Relaxed structures from a DFT study of interstitial H in amorphous In-Zn oxide (In:Zn = 2:1)

They can include metastable forms and reference structures, such as a clean host or a free molecule. Learned potentials proposed many of the starting structures, and made any amorphous part.

A periodic cell (HIn48O96Zn24, charge +1), relaxed in r2SCAN:
169
Lattice="13.0828 0 0 0 13.0828 0 0 0 13.0828" pbc="T T T"
In 8.344 7.736 0.007
Zn 9.726 3.718 0.189
O 5.021 11.432 0.245
H 5.598 4.774 0.379
O 6.11 8.006 0.421
O 10.543 1.904 0.464
O 0.321 2.976 0.64
O 0.05 7.875 0.606
O 5.45 1.211 0.679
O 3.374 8.784 0.661
O 3.03 3.249 0.877
O 8.024 12.938 0.855
O 11.028 5.024 0.953
O 8.152 9.701 0.961
O 0.448 11.04 0.999
O 2.336 0.153 1.117
O 10.336 7.874 1.152
In 6.12 10.028 1.212
O 10.714 10.815 1.158
O 8.185 2.931 1.256
O 5.517 5.025 1.325
Zn 4.242 12.913 1.436
Zn 1.751 1.907 1.605
O 8.021 6.321 1.672
O 1.209 5.383 1.894
In 3.369 5.09 1.984
In 6.993 1.169 2.117
Zn 10.157 1.638 2.349
In 12.672 4.082 2.273
In 6.017 7.113 2.334
Zn 1.847 11.745 2.284
In 7.3 4.323 2.438
Zn 0.349 7.151 2.403
In 10.089 6.247 2.501
In 9.729 9.469 2.465
In 12.07 11.544 2.462
O 3.505 10.841 2.613
O 3.997 6.921 2.877
In 3.119 8.794 2.934
O 6.094 9.161 3.114
O 5.135 0.077 3.238
O 11.159 3.084 3.152
O 11.186 0.136 3.317
O 0.958 2.264 3.398
O 12.086 6.033 3.437
O 1.122 8.562 3.434
O 8.647 1.11 3.622
O 6.352 2.704 3.599
O 3.659 3.924 3.704
O 8.673 10.863 3.674
O 9.062 4.865 3.848
O 0.583 11.96 3.778
O 6.38 5.697 3.882
O 11.424 9.912 3.868
O 9.273 7.871 3.959
In 4.52 11.386 4.331
Zn 4.706 1.554 4.431
In 12.908 0.833 4.45
Zn 0.277 9.951 4.451
In 9.585 12.481 4.557
Zn 2.185 3.126 4.663
In 7.378 9.706 4.786
In 8.042 6.407 4.887
In 10.412 3.646 4.963
O 3.666 9.334 4.988
In 4.985 4.642 5.053
In 7.568 2.028 5.242
In 12.955 6.089 5.347
Zn 10.531 8.85 5.297
O 11.537 1.96 5.664
O 6.064 11.035 5.656
O 3.181 12.034 5.74
O 1.145 4.305 5.785
O 6.719 7.912 5.777
O 3.471 2.159 5.883
O 5.917 1.114 6.007
In 4.633 7.906 6.148
O 6.398 3.828 6.321
O 11.579 4.748 6.303
O 11.596 7.632 6.338
O 0.515 10.301 6.338
O 10.906 12.201 6.318
O 8.421 13.035 6.301
O 0.645 0.722 6.441
O 9.068 2.849 6.422
O 4.068 5.947 6.36
O 8.947 9.554 6.371
O 1.268 7.044 6.488
O 8.659 6.052 6.789
In 2.606 10.286 6.753
In 2.661 0.475 7.016
In 12.906 3.028 6.955
Zn 12.755 12.021 7.001
In 6.322 12.493 7.118
In 10.207 1.086 7.21
Zn 0.091 8.474 7.19
In 2.277 5.445 7.454
In 5.212 2.459 7.619
In 8.059 8.022 7.577
In 9.321 11.282 7.636
O 3.727 8.845 7.72
In 7.96 4.251 7.801
In 10.791 6.123 7.756
O 4.621 0.394 8.161
O 11.639 2.06 8.436
O 2.462 11.579 8.447
O 1.026 3.891 8.479
O 3.966 3.886 8.581
O 7.331 11.42 8.573
O 7.019 2.583 8.727
O 9.867 4.474 8.803
O 6.445 8.384 8.758
O 0.842 8.981 8.847
O 9.486 7.298 8.926
O 9.704 13.001 8.902
O 12.465 6.164 8.989
O 12.673 12.227 8.973
O 2.009 1.11 9.07
O 10.301 10.156 9.069
Zn 2.454 2.918 9.387
O 2.582 6.355 9.396
In 13.057 1.124 9.739
O 7.288 5.234 9.707
In 3.676 8.262 9.675
In 1.025 10.779 9.815
Zn 10.576 3.084 9.943
In 3.516 12.801 9.887
Zn 12.947 4.576 9.963
In 6.699 10.051 10.131
Zn 6.767 7.032 10.185
In 0.631 7.381 10.177
Zn 8.28 12.952 10.231
In 4.093 5.037 10.427
Zn 9.159 5.481 10.389
In 11.05 11.644 10.363
In 10.043 8.532 10.451
O 4.65 9.967 10.544
In 7.163 3.198 10.738
O 12.286 2.982 10.818
O 4.912 6.921 10.846
O 7.815 8.444 11.123
O 2.73 3.556 11.198
O 2.178 8.613 11.231
O 4.581 0.75 11.255
O 12.011 8.113 11.255
O 2.359 11.682 11.318
O 7.506 1.259 11.389
O 9.211 3.618 11.357
O 12.781 10.942 11.4
O 7.322 11.558 11.433
O 0.291 5.665 11.649
O 9.898 12.799 11.633
O 0.115 0.636 11.719
O 5.469 3.947 11.703
O 9.7 6.627 11.812
O 10.208 10.016 11.851
In 3.518 10.272 12.28
Zn 6.161 13.027 12.254
In 4.246 2.4 12.472
Zn 12.184 1.984 12.575
Zn 0.92 12.284 12.612
Zn 8.976 1.162 12.68
In 11.66 6.557 12.684
Zn 4.503 7.286 12.74
In 1.563 4.416 12.761
In 12.097 9.662 12.895
In 8.976 11.341 12.906
O 3.031 6.037 13.012
Zn 1.85 7.68 12.988

A periodic cell (HIn48O96Zn24, charge +1), relaxed in HSE06:
169
Lattice="13.0828 0 0 0 13.0828 0 0 0 13.0828" pbc="T T T"
In 8.341 7.732 0.017
Zn 9.714 3.721 0.19
O 5.032 11.413 0.271
O 10.55 1.916 0.449
H 5.607 4.77 0.407
O 6.114 7.987 0.433
O 0.337 3.002 0.631
O 0.03 7.886 0.606
O 3.38 8.803 0.641
O 5.469 1.214 0.675
O 8.048 12.947 0.84
O 3.047 3.259 0.874
O 11.024 5.041 0.953
O 8.147 9.705 0.954
O 0.421 11.061 0.987
O 2.353 0.158 1.125
O 10.309 7.869 1.167
In 6.12 9.997 1.213
O 10.709 10.806 1.164
O 8.187 2.955 1.276
O 5.521 5.013 1.349
Zn 4.26 12.92 1.441
Zn 1.762 1.918 1.606
O 8.015 6.316 1.683
O 1.209 5.378 1.92
In 3.368 5.096 2
In 7.025 1.188 2.089
In 12.66 4.102 2.247
Zn 10.189 1.636 2.345
In 6.028 7.104 2.343
Zn 1.842 11.742 2.262
Zn 0.344 7.159 2.405
In 7.3 4.326 2.465
In 10.082 6.249 2.505
In 9.723 9.467 2.461
In 12.061 11.534 2.464
O 3.484 10.82 2.647
O 4.012 6.933 2.858
In 3.133 8.787 2.966
O 6.122 9.145 3.108
O 5.121 0.068 3.248
O 11.174 3.098 3.151
O 11.199 0.127 3.326
O 0.976 2.241 3.405
O 12.078 6.044 3.438
O 1.142 8.564 3.426
O 8.658 1.093 3.608
O 6.382 2.679 3.597
O 3.672 3.966 3.733
O 8.694 10.842 3.696
O 0.575 11.954 3.761
O 9.071 4.877 3.859
O 6.39 5.7 3.903
O 11.432 9.901 3.856
O 9.269 7.868 3.959
In 4.505 11.396 4.337
In 12.924 0.827 4.447
Zn 4.731 1.561 4.432
Zn 0.291 9.958 4.441
In 9.588 12.475 4.549
Zn 2.189 3.137 4.662
In 7.372 9.711 4.791
In 8.051 6.417 4.892
In 10.415 3.64 4.955
O 3.684 9.326 5.02
In 4.983 4.682 5.086
In 7.583 1.989 5.232
In 12.924 6.081 5.345
Zn 10.523 8.851 5.289
O 6.067 11.051 5.634
O 11.557 1.967 5.658
O 1.124 4.306 5.78
O 6.723 7.924 5.786
O 3.214 12.024 5.785
O 3.469 2.144 5.867
O 5.932 1.119 6.028
In 4.655 7.928 6.199
O 6.381 3.834 6.33
O 11.559 4.749 6.301
O 11.579 7.625 6.341
O 0.541 10.291 6.336
O 10.896 12.197 6.316
O 8.426 13.036 6.277
O 0.652 0.685 6.423
O 9.066 2.838 6.394
O 4.054 5.978 6.377
O 8.941 9.562 6.378
O 1.234 7.031 6.47
O 8.645 6.06 6.792
In 2.618 10.291 6.778
In 2.662 0.49 7.001
In 12.891 3.051 6.951
Zn 12.757 12.013 6.996
In 6.3 12.486 7.111
In 10.218 1.079 7.187
Zn 0.087 8.474 7.18
In 2.248 5.473 7.443
In 5.233 2.455 7.624
In 8.084 8.027 7.577
In 9.304 11.296 7.634
In 7.959 4.256 7.79
In 10.794 6.124 7.766
O 3.716 8.845 7.755
O 4.607 0.405 8.164
O 11.647 2.051 8.412
O 1.029 3.905 8.457
O 2.46 11.575 8.472
O 3.99 3.852 8.592
O 7.309 11.433 8.562
O 7.032 2.601 8.724
O 9.859 4.478 8.79
O 6.481 8.398 8.75
O 9.502 7.307 8.925
O 0.793 8.982 8.859
O 9.694 13.012 8.873
O 12.46 6.159 8.998
O 12.662 12.215 8.977
O 1.986 1.125 9.056
O 10.234 10.168 9.091
Zn 2.445 2.934 9.382
O 2.584 6.337 9.38
In 13.04 1.111 9.723
O 7.29 5.24 9.697
In 3.651 8.232 9.698
In 1.022 10.772 9.813
Zn 10.571 3.09 9.925
In 3.477 12.841 9.884
Zn 12.976 4.578 9.972
In 6.702 10.046 10.128
Zn 6.753 7.039 10.178
In 0.602 7.388 10.182
Zn 8.277 12.944 10.215
In 4.114 5.012 10.396
Zn 9.15 5.484 10.387
In 11.048 11.623 10.355
In 10.022 8.531 10.465
O 4.674 9.886 10.583
In 7.174 3.199 10.727
O 12.281 2.976 10.787
O 4.899 6.888 10.841
O 7.812 8.439 11.134
O 2.737 3.577 11.198
O 2.154 8.583 11.217
O 4.545 0.741 11.276
O 9.204 3.623 11.35
O 11.989 8.109 11.261
O 2.368 11.66 11.312
O 7.514 1.263 11.371
O 12.775 10.927 11.386
O 7.316 11.552 11.421
O 9.893 12.77 11.608
O 0.103 0.633 11.697
O 5.477 3.925 11.683
O 0.287 5.668 11.664
O 9.692 6.627 11.822
O 10.209 10.009 11.861
Zn 6.168 13.038 12.242
In 3.545 10.284 12.278
In 4.259 2.407 12.477
Zn 12.204 2.008 12.559
Zn 0.913 12.281 12.588
Zn 9.001 1.144 12.653
In 11.652 6.566 12.687
Zn 4.496 7.287 12.738
In 1.587 4.437 12.766
In 12.09 9.671 12.891
In 8.968 11.332 12.895
Zn 1.845 7.703 12.996
O 3.018 6.051 13.059

A periodic cell (HIn48O96Zn24, net moment 1 μB), relaxed in r2SCAN:
169
Lattice="13.0828 0 0 0 13.0828 0 0 0 13.0828" pbc="T T T"
In 8.303 7.694 0.027
Zn 9.697 3.738 0.181
O 5.022 11.429 0.231
O 6.04 7.994 0.428
O 10.533 1.937 0.468
O 0.332 2.995 0.625
O 0.09 7.875 0.585
O 5.446 1.2 0.653
O 3.207 8.924 0.802
O 3.045 3.26 0.874
O 11.024 5.023 0.937
O 8.085 12.963 0.885
O 8.132 9.692 0.952
O 0.412 11.082 1.023
O 2.323 0.164 1.098
O 8.13 2.98 1.213
O 10.329 7.862 1.167
In 6.088 9.992 1.187
O 10.695 10.793 1.169
O 5.393 5.31 1.291
Zn 4.232 12.887 1.429
Zn 1.764 1.928 1.595
O 8.015 6.329 1.691
O 1.198 5.393 1.919
In 3.356 5.136 2.018
In 6.986 1.19 2.093
In 7.089 4.406 2.229
In 12.659 4.096 2.25
Zn 1.806 11.792 2.301
Zn 10.145 1.645 2.351
Zn 0.333 7.168 2.389
In 5.862 7.17 2.393
In 10.056 6.219 2.496
In 9.695 9.456 2.469
In 12.029 11.544 2.481
O 3.473 10.937 2.656
In 3.013 8.874 2.948
O 3.871 6.976 3.075
O 6.056 9.204 3.128
O 5.149 0.102 3.22
O 11.181 3.068 3.155
O 11.143 0.14 3.323
O 0.96 2.239 3.393
O 12.061 6.035 3.426
O 6.299 2.759 3.514
O 1.031 8.57 3.487
O 8.619 1.141 3.629
O 3.638 3.899 3.699
O 8.641 10.86 3.684
O 0.538 11.976 3.8
O 9.061 4.862 3.861
O 6.352 5.717 3.877
O 11.372 9.934 3.897
O 9.228 7.892 3.974
In 4.524 11.424 4.345
Zn 4.694 1.578 4.393
In 12.877 0.843 4.452
Zn 0.216 9.974 4.494
In 9.541 12.485 4.559
Zn 2.167 3.11 4.664
In 7.359 9.688 4.804
In 8.018 6.392 4.865
In 10.414 3.667 4.951
In 4.96 4.662 5.026
O 3.614 9.379 4.998
In 7.529 2.167 5.158
In 12.944 6.105 5.322
Zn 10.489 8.842 5.31
O 11.514 1.966 5.664
O 6.057 11.04 5.661
O 1.128 4.299 5.776
O 6.665 7.899 5.794
O 3.169 12.043 5.757
O 3.474 2.143 5.867
O 5.957 1.131 5.958
In 4.546 7.878 6.067
O 6.399 3.849 6.277
O 11.581 4.76 6.3
O 11.594 7.643 6.332
O 10.912 12.207 6.314
O 8.426 12.962 6.337
O 0.634 0.751 6.449
O 9.057 2.839 6.4
O 4.046 5.922 6.367
O 8.909 9.518 6.404
O 0.516 10.316 6.368
O 1.26 7.046 6.471
O 8.658 6.059 6.772
In 2.616 10.284 6.778
In 2.653 0.48 7.019
In 12.883 3.021 6.953
Zn 12.748 12.03 7.017
In 6.352 12.51 7.101
In 10.18 1.071 7.201
Zn 0.089 8.476 7.195
In 2.239 5.427 7.427
In 5.218 2.442 7.568
In 7.997 7.977 7.596
In 9.322 11.259 7.641
O 3.753 8.819 7.718
In 7.983 4.247 7.765
In 10.796 6.145 7.751
O 4.639 0.389 8.142
O 11.619 2.038 8.433
O 3.909 3.831 8.48
O 0.997 3.88 8.476
O 2.481 11.565 8.467
O 7.315 11.369 8.555
O 7.026 2.578 8.678
O 9.889 4.477 8.782
O 9.48 7.306 8.929
O 6.448 8.276 8.886
O 0.83 8.977 8.853
O 9.699 12.989 8.907
O 12.473 6.18 8.986
O 12.689 12.218 8.987
O 2.004 1.08 9.072
O 10.338 10.157 9.066
Zn 2.416 2.89 9.379
O 2.591 6.343 9.355
O 7.316 5.228 9.625
In 13.048 1.114 9.745
In 3.746 8.225 9.687
In 1.053 10.76 9.839
Zn 10.578 3.076 9.924
In 3.535 12.784 9.89
Zn 12.933 4.584 9.964
In 6.699 10.061 10.137
In 0.659 7.38 10.192
Zn 8.307 12.953 10.249
In 4.086 4.981 10.273
Zn 6.832 7.004 10.345
Zn 9.182 5.49 10.372
In 11.071 11.638 10.38
In 10.075 8.538 10.453
O 4.661 9.966 10.543
In 7.185 3.193 10.69
O 12.284 2.975 10.808
O 4.92 6.815 10.828
O 4.581 0.778 11.233
O 2.72 3.559 11.167
O 7.862 8.524 11.151
O 2.218 8.605 11.21
O 9.217 3.629 11.332
O 12.036 8.129 11.255
O 2.391 11.665 11.336
O 7.515 1.266 11.383
O 12.809 10.945 11.417
O 7.326 11.58 11.435
O 5.446 3.914 11.534
O 0.288 5.657 11.637
O 9.911 12.801 11.644
O 0.096 0.629 11.729
H 7.147 6.181 11.824
O 9.734 6.648 11.794
O 10.238 10.041 11.845
Zn 6.135 13.034 12.224
In 3.527 10.201 12.295
In 4.273 2.446 12.464
Zn 12.182 1.998 12.578
Zn 0.964 12.303 12.623
Zn 8.982 1.167 12.68
In 11.681 6.575 12.693
In 1.591 4.433 12.752
Zn 4.944 6.472 12.775
In 12.126 9.668 12.912
In 8.976 11.335 12.916
O 3.024 6.03 13.028
Zn 1.977 7.685 13.008

A periodic cell (HIn48O96Zn24, net moment 1 μB), relaxed in HSE06:
169
Lattice="13.0828 0 0 0 13.0828 0 0 0 13.0828" pbc="T T T"
In 8.344 7.742 0.015
Zn 9.719 3.73 0.206
O 5.04 11.419 0.261
O 6.129 8.043 0.411
O 10.542 1.919 0.463
O 0.323 2.99 0.644
O 0.058 7.894 0.572
O 3.376 8.778 0.634
O 5.453 1.204 0.674
O 8.028 12.954 0.83
O 3.028 3.245 0.88
O 11.039 5.043 0.942
O 8.169 9.718 0.95
O 0.42 11.081 0.992
O 2.363 0.178 1.107
O 8.145 2.977 1.225
O 5.482 5.187 1.224
O 10.337 7.876 1.158
In 6.144 10.021 1.221
O 10.714 10.816 1.158
Zn 4.263 12.888 1.464
Zn 1.743 1.916 1.635
O 8.033 6.334 1.66
O 1.253 5.381 1.856
In 3.459 5.088 1.951
In 7.024 1.205 2.084
In 12.673 4.129 2.248
In 7.136 4.375 2.294
In 5.975 7.095 2.308
Zn 1.834 11.767 2.259
Zn 10.202 1.649 2.362
Zn 0.38 7.165 2.37
In 10.073 6.242 2.49
In 9.731 9.47 2.458
In 12.054 11.551 2.465
O 3.484 10.853 2.63
O 3.96 6.947 2.892
In 3.12 8.813 2.939
O 6.105 9.148 3.102
O 11.206 3.098 3.157
O 5.118 0.081 3.258
O 11.184 0.136 3.333
O 0.985 2.246 3.427
O 12.11 6.049 3.404
O 1.127 8.591 3.401
O 6.35 2.712 3.541
O 8.648 1.123 3.612
O 3.682 3.95 3.717
O 8.687 10.854 3.685
O 0.572 11.98 3.759
O 9.092 4.886 3.852
O 6.385 5.711 3.888
O 9.27 7.882 3.95
O 11.427 9.921 3.855
In 4.502 11.407 4.338
Zn 4.727 1.597 4.421
Zn 0.284 9.973 4.433
In 12.912 0.841 4.457
In 9.566 12.488 4.553
Zn 2.199 3.16 4.668
In 7.364 9.71 4.776
In 10.416 3.66 4.949
In 8.051 6.407 4.864
O 3.667 9.35 5.005
In 4.976 4.712 5.068
In 7.56 2.098 5.186
In 12.914 6.102 5.326
Zn 10.506 8.865 5.281
O 6.062 11.052 5.635
O 11.551 1.983 5.662
O 1.125 4.332 5.777
O 6.715 7.923 5.778
O 3.191 12.042 5.77
O 3.484 2.178 5.898
O 5.96 1.15 6.003
In 4.64 7.932 6.162
O 6.383 3.853 6.317
O 11.569 4.761 6.297
O 11.566 7.634 6.325
O 0.534 10.315 6.324
O 10.909 12.221 6.313
O 8.429 12.996 6.302
O 0.656 0.721 6.436
O 9.063 2.844 6.395
O 4.038 5.979 6.384
O 1.222 7.07 6.444
O 8.934 9.571 6.374
O 8.637 6.061 6.784
In 2.611 10.3 6.763
In 12.904 3.055 6.948
In 2.671 0.507 6.997
Zn 12.759 12.031 7.003
In 6.337 12.507 7.087
In 10.214 1.09 7.186
Zn 0.063 8.504 7.157
In 2.214 5.51 7.42
In 5.236 2.468 7.616
In 8.069 8.03 7.558
In 9.309 11.306 7.629
O 3.702 8.838 7.733
In 7.967 4.264 7.785
In 10.789 6.135 7.752
O 4.626 0.407 8.145
O 11.659 2.059 8.412
O 1.065 3.908 8.455
O 2.475 11.558 8.475
O 7.316 11.449 8.574
O 7.037 2.614 8.725
O 4.054 3.852 8.692
O 9.865 4.484 8.789
O 6.473 8.39 8.755
O 0.741 9.002 8.844
O 9.493 7.312 8.917
O 9.708 13.026 8.882
O 12.469 6.154 8.969
O 12.681 12.222 8.983
O 2.008 1.114 9.063
O 10.249 10.181 9.083
Zn 2.482 2.918 9.368
O 2.549 6.378 9.367
In 13.059 1.117 9.725
In 3.682 8.267 9.685
O 7.304 5.216 9.752
In 1.04 10.766 9.827
Zn 10.594 3.087 9.911
In 3.51 12.814 9.867
Zn 12.988 4.581 9.96
In 6.719 10.054 10.122
Zn 6.767 7.035 10.174
In 0.589 7.405 10.157
Zn 8.279 12.943 10.211
In 3.965 5.09 10.436
Zn 9.183 5.492 10.386
In 11.059 11.637 10.354
In 10.024 8.544 10.452
O 4.687 9.924 10.565
In 7.233 3.202 10.714
O 12.3 2.981 10.787
O 4.908 6.883 10.83
O 7.824 8.447 11.122
O 4.575 0.764 11.237
O 2.744 3.548 11.219
O 11.988 8.117 11.246
O 2.156 8.637 11.17
O 2.392 11.672 11.32
O 7.51 1.277 11.369
O 9.239 3.619 11.351
O 12.786 10.939 11.392
O 7.328 11.561 11.424
O 0.283 5.67 11.644
O 9.898 12.788 11.61
O 0.107 0.641 11.702
O 5.499 3.933 11.823
O 9.701 6.639 11.817
O 10.22 10.026 11.848
In 3.559 10.269 12.279
Zn 6.178 13.033 12.257
In 4.165 2.321 12.507
Zn 12.193 2.007 12.561
Zn 0.928 12.289 12.587
Zn 8.996 1.154 12.66
H 5.644 4.448 12.666
In 11.658 6.579 12.681
In 1.556 4.44 12.788
Zn 4.563 7.203 12.776
O 3.013 6.035 12.9
Zn 1.869 7.699 12.935
In 12.096 9.677 12.89
In 8.982 11.343 12.894

A periodic cell (HIn48O96Zn24, charge -1), relaxed in r2SCAN:
169
Lattice="13.0828 0 0 0 13.0828 0 0 0 13.0828" pbc="T T T"
Zn 9.696 3.731 0.172
O 5.024 11.429 0.251
O 10.531 1.926 0.464
O 5.941 8.035 0.475
O 0.332 2.989 0.624
O 0.136 7.862 0.55
O 5.442 1.203 0.66
O 3.084 8.977 0.82
O 3.046 3.244 0.878
O 11.02 5.014 0.93
O 8.144 9.631 0.905
O 8.068 12.95 0.877
O 0.395 11.092 1.027
O 2.325 0.16 1.1
O 10.398 7.847 1.17
In 6.121 10.007 1.203
O 10.683 10.796 1.164
O 8.155 2.984 1.254
O 5.432 5.271 1.347
Zn 4.234 12.882 1.44
Zn 1.761 1.922 1.595
O 8.008 6.38 1.774
O 1.215 5.392 1.872
In 3.383 5.133 1.991
In 6.987 1.197 2.093
In 12.658 4.105 2.235
Zn 10.133 1.662 2.349
In 7.136 4.419 2.291
Zn 1.798 11.782 2.295
Zn 0.342 7.176 2.354
In 5.839 7.183 2.405
In 9.687 9.427 2.429
In 10.068 6.231 2.487
In 12.009 11.552 2.476
O 3.461 10.94 2.677
In 2.994 8.875 2.953
O 3.846 6.977 3.055
O 5.155 0.097 3.23
O 11.187 3.072 3.153
O 6.054 9.236 3.154
O 11.14 0.153 3.322
O 0.963 2.237 3.394
O 12.083 6.025 3.409
O 6.306 2.756 3.536
O 1.015 8.546 3.512
O 8.617 1.136 3.629
O 3.634 3.916 3.701
O 8.645 10.859 3.653
O 0.529 11.976 3.795
O 9.059 4.863 3.855
O 6.339 5.739 3.913
O 11.364 9.95 3.889
O 9.252 7.902 3.981
Zn 4.696 1.573 4.402
In 4.535 11.406 4.351
In 12.878 0.842 4.451
Zn 0.201 9.976 4.484
In 9.543 12.477 4.55
Zn 2.169 3.114 4.659
In 7.373 9.705 4.803
In 10.413 3.671 4.946
In 8.027 6.413 4.857
In 4.954 4.663 5.04
O 3.622 9.368 5.006
In 7.531 2.145 5.177
In 12.95 6.12 5.307
Zn 10.493 8.861 5.304
O 11.518 1.973 5.66
O 6.065 11.044 5.678
O 1.131 4.307 5.771
O 6.684 7.917 5.79
O 3.176 12.038 5.758
O 3.467 2.141 5.866
O 5.946 1.131 5.972
In 4.58 7.893 6.104
O 6.392 3.842 6.291
O 11.584 4.769 6.285
O 11.594 7.648 6.317
O 10.91 12.214 6.311
O 8.425 12.982 6.32
O 0.635 0.743 6.445
O 9.06 2.846 6.398
O 4.047 5.936 6.378
O 8.919 9.547 6.399
O 0.507 10.32 6.359
O 1.254 7.054 6.468
O 8.66 6.061 6.764
In 2.603 10.279 6.769
In 12.883 3.033 6.948
In 2.654 0.474 7.021
Zn 12.746 12.032 7.021
In 6.351 12.517 7.113
In 10.183 1.081 7.196
Zn 0.077 8.479 7.193
In 2.231 5.438 7.426
In 5.218 2.448 7.587
In 8.011 7.992 7.596
In 9.326 11.277 7.65
In 10.8 6.146 7.747
O 3.714 8.812 7.724
In 7.982 4.253 7.774
O 4.633 0.389 8.149
O 11.628 2.042 8.426
O 3.903 3.834 8.492
O 0.998 3.873 8.471
O 2.481 11.558 8.464
O 7.328 11.418 8.579
O 7.028 2.565 8.685
O 9.901 4.479 8.78
O 6.418 8.337 8.81
O 0.802 8.986 8.85
O 9.502 7.326 8.907
O 9.7 13.013 8.902
O 12.484 6.173 8.972
O 12.69 12.216 8.989
O 2.004 1.065 9.072
O 10.329 10.166 9.07
Zn 2.416 2.876 9.366
O 2.55 6.345 9.352
O 7.34 5.216 9.62
In 13.047 1.113 9.744
In 3.762 8.23 9.692
In 1.063 10.755 9.845
Zn 10.576 3.079 9.923
In 3.544 12.764 9.895
Zn 12.939 4.583 9.966
In 6.71 10.055 10.133
In 0.653 7.385 10.188
Zn 8.292 12.964 10.24
In 4.016 4.998 10.298
Zn 6.815 6.99 10.284
Zn 9.176 5.491 10.38
In 11.078 11.632 10.391
In 10.049 8.541 10.474
O 4.663 9.995 10.541
In 7.17 3.221 10.694
O 12.281 2.972 10.804
O 4.917 6.809 10.772
O 7.871 8.528 11.091
O 4.583 0.771 11.236
O 2.689 3.529 11.166
O 12.039 8.139 11.245
O 2.23 8.603 11.193
O 9.218 3.623 11.332
O 2.402 11.658 11.342
O 7.506 1.285 11.385
O 12.83 10.953 11.424
O 7.319 11.587 11.438
O 5.413 3.93 11.541
O 0.29 5.653 11.636
O 9.899 12.803 11.632
O 0.101 0.631 11.728
O 9.753 6.655 11.777
O 10.274 10.068 11.833
H 7.049 6.158 12.152
Zn 6.141 13.034 12.235
In 3.542 10.188 12.308
In 4.262 2.435 12.46
Zn 12.181 1.998 12.575
Zn 0.968 12.297 12.618
Zn 8.978 1.156 12.673
Zn 5.217 6.259 12.699
In 11.677 6.59 12.693
In 1.598 4.439 12.76
In 12.145 9.658 12.91
In 8.969 11.315 12.899
O 3.124 5.978 12.969
Zn 2.058 7.624 12.975
In 8.158 7.577 13.035
